Relaxed crystal structures

AgPbBiSe3 (Imm2), relaxed in r2SCAN+rVV10:
{"group": "Imm2", "cell": {"a": 5.934, "b": 4.189, "c": 12.522}, "sites": [["Ag", "2a", 0, 0, 0], ["Pb", "2a", 0, 0, 0.3341], ["Bi", "2a", 0, 0, 0.6737], ["Se", "2b", 0, 0.5, 0.5146], ["Se", "2b", 0, 0.5, 0.8433], ["Se", "2b", 0, 0.5, 0.1607]]}

NaPbBiSe3 (Imm2), relaxed in r2SCAN+rVV10:
{"group": "Imm2", "cell": {"a": 5.979, "b": 4.22, "c": 12.914}, "sites": [["Na", "2a", 0, 0, 0], ["Pb", "2a", 0, 0, 0.333], ["Bi", "2a", 0, 0, 0.6667], ["Se", "2b", 0, 0.5, 0.5116], ["Se", "2b", 0, 0.5, 0.8281], ["Se", "2b", 0, 0.5, 0.1674]]}

PbSnGeSe3 (P3m1), relaxed in r2SCAN+rVV10:
{"group": "P3m1", "cell": {"a": 4.158, "c": 10.422}, "sites": [["Ge", "1a", 0, 0, 0], ["Pb", "1c", "2/3", "1/3", 0.33], ["Sn", "1b", "1/3", "2/3", 0.6802], ["Se", "1b", "1/3", "2/3", 0.1309], ["Se", "1a", 0, 0, 0.4945], ["Se", "1c", "2/3", "1/3", 0.8338]]}

CaPbSnSe3 (P3m1), relaxed in r2SCAN+rVV10:
{"group": "P3m1", "cell": {"a": 4.256, "c": 10.511}, "sites": [["Ca", "1a", 0, 0, 0], ["Pb", "1c", "2/3", "1/3", 0.3343], ["Sn", "1b", "1/3", "2/3", 0.6716], ["Se", "1b", "1/3", "2/3", 0.1571], ["Se", "1a", 0, 0, 0.5075], ["Se", "1c", "2/3", "1/3", 0.84]]}

WMoSe3S (Pmn21), relaxed in r2SCAN+rVV10:
{"group": "Pmn2_1", "cell": {"a": 3.271, "b": 5.661, "c": 12.987}, "sites": [["W", "2a", 0, 0.5893, 0.25], ["Mo", "2a", 0, 0.92, 0.7499], ["S", "2a", 0, 0.917, 0.3666], ["Se", "2a", 0, 0.9188, 0.1191], ["Se", "2a", 0, 0.5821, 0.8785], ["Se", "2a", 0, 0.583, 0.6223]]}

WMoTeSe3 (Pmn21), relaxed in r2SCAN+rVV10:
{"group": "Pmn2_1", "cell": {"a": 3.359, "b": 5.815, "c": 13.483}, "sites": [["W", "2a", 0, 0.582, 0.25], ["Mo", "2a", 0, 0.9105, 0.7497], ["Te", "2a", 0, 0.9196, 0.3888], ["Se", "2a", 0, 0.9169, 0.1303], ["Se", "2a", 0, 0.5808, 0.8721], ["Se", "2a", 0, 0.5785, 0.6269]]}

AgHgGaSe3 (C2221), relaxed in r2SCAN+rVV10:
{"group": "C222_1", "cell": {"a": 5.876, "b": 17.197, "c": 6.014}, "sites": [["Ag", "4b", 0, 0.59, 0.25], ["Hg", "4b", 0, 0.1906, 0.25], ["Ga", "4b", 0, 0.9224, 0.25], ["Se", "4a", 0.7714, 0, 0], ["Se", "8c", 0.2669, 0.8365, 0.0643]]}

AgHgInSe3 (C2221), relaxed in r2SCAN+rVV10:
{"group": "C222_1", "cell": {"a": 5.859, "b": 17.978, "c": 6.231}, "sites": [["Ag", "4b", 0, 0.5918, 0.25], ["Hg", "4b", 0, 0.1923, 0.25], ["In", "4b", 0, 0.9199, 0.25], ["Se", "4a", 0.7448, 0, 0], ["Se", "8c", 0.2785, 0.8309, 0.0464]]}

SrCaPbSe3 (I4mm), relaxed in r2SCAN+rVV10:
{"group": "I4mm", "cell": {"a": 4.324, "c": 18.327}, "sites": [["Ca", "2a", 0, 0, 0], ["Pb", "2a", 0, 0, 0.3369], ["Sr", "2a", 0, 0, 0.6688], ["Se", "2a", 0, 0, 0.1623], ["Se", "2a", 0, 0, 0.4995], ["Se", "2a", 0, 0, 0.839]]}

AgAuSiSe3 (Cc), relaxed in r2SCAN:
{"group": "Cc", "cell": {"a": 6.928, "b": 13.019, "c": 6.653, "beta": 93.59}, "sites": [["Ag", "4a", 0.385, 0.2334, 0.62], ["Au", "4a", 0.5282, 0.3404, 0.2925], ["Si", "4a", 0.3847, 0.0734, 0.1337], ["Se", "4a", 0.0316, 0.4403, 0.959], ["Se", "4a", 0.0592, 0.065, 1.1115], ["Se", "4a", 0.5112, 0.2209, 0.0084]]}

AgAuSiSe3 (Cc), relaxed in r2SCAN+rVV10:
{"group": "Cc", "cell": {"a": 6.68, "b": 12.865, "c": 6.618, "beta": 92.6}, "sites": [["Ag", "4a", 0.385, 0.2289, 0.62], ["Au", "4a", 0.5172, 0.3475, 0.2975], ["Si", "4a", 0.385, 0.0738, 0.1393], ["Se", "4a", 0.0435, 0.4421, 0.9595], ["Se", "4a", 0.0484, 0.0626, 0.1262], ["Se", "4a", 0.5012, 0.2261, 0.0118]]}

AgAuGeSe3 (Cc), relaxed in r2SCAN:
{"group": "Cc", "cell": {"a": 6.99, "b": 13.105, "c": 6.769, "beta": 94.04}, "sites": [["Ag", "4a", 0.385, 0.2385, 0.62], ["Au", "4a", 0.5308, 0.3395, 0.2891], ["Ge", "4a", 0.3883, 0.0746, 0.1386], ["Se", "4a", 0.0379, 0.4338, 0.9722], ["Se", "4a", 0.0519, 0.0656, 0.0999], ["Se", "4a", 0.5154, 0.2257, 0.0035]]}

CuAuSiSe3 (Cc), relaxed in r2SCAN+rVV10:
{"group": "Cc", "cell": {"a": 6.465, "b": 12.586, "c": 6.441, "beta": 93.48}, "sites": [["Cu", "4a", 0.385, 0.2409, 0.63], ["Au", "4a", 0.5249, 0.3379, 0.2895], ["Si", "4a", 0.3868, 0.0726, 0.1502], ["Se", "4a", 0.0337, 0.4245, 0.9909], ["Se", "4a", 0.037, 0.0705, 0.1266], ["Se", "4a", 0.5283, 0.2169, -0.007]]}

AgAuSiSe3 (Cc), relaxed in r2SCAN+rVV10:
{"group": "Cc", "cell": {"a": 12.632, "b": 7.033, "c": 6.572, "beta": 86.74}, "sites": [["Ag", "4a", 0.174, 0.2983, 0.99], ["Au", "4a", 0.7931, 0.2644, 0.1265], ["Si", "4a", 0.0113, 0.1595, 0.4908], ["Se", "4a", 0.1612, 0.3221, 0.3885], ["Se", "4a", 0.8778, 0.3609, 0.4325], ["Se", "4a", -0.004, 0.1429, 0.8557]]}

AgAuSiSe3 (P21/c), relaxed in r2SCAN+rVV10:
{"group": "P2_1/a", "cell": {"a": 9.23, "b": 7.384, "c": 9.279, "beta": 98.07}, "sites": [["Ag", "4e", 0.1118, 0.5165, 0.6793], ["Au", "4e", 0.0245, 0.2017, 0.5087], ["Si", "4e", 0.0517, 0.9715, 0.1538], ["Se", "4e", 0.1529, 0.2045, 0.2962], ["Se", "4e", 0.0962, 0.7082, 0.2821], ["Se", "4e", 0.179, 0.9666, 0.9587]]}

AgAuSiSe3 (Cc), relaxed in r2SCAN+rVV10:
{"group": "Cc", "cell": {"a": 6.927, "b": 13.016, "c": 6.677, "beta": 104.59}, "sites": [["Au", "4a", 0.425, 0.2929, 0.668], ["Ag", "4a", 0.2953, 0.3996, -0.0077], ["Si", "4a", 0.292, 0.0743, 0.0265], ["Se", "4a", -0.0999, 0.4261, 0.8925], ["Se", "4a", -0.044, 0.0796, 0.9108], ["Se", "4a", 0.4799, 0.2134, 0.0044]]}
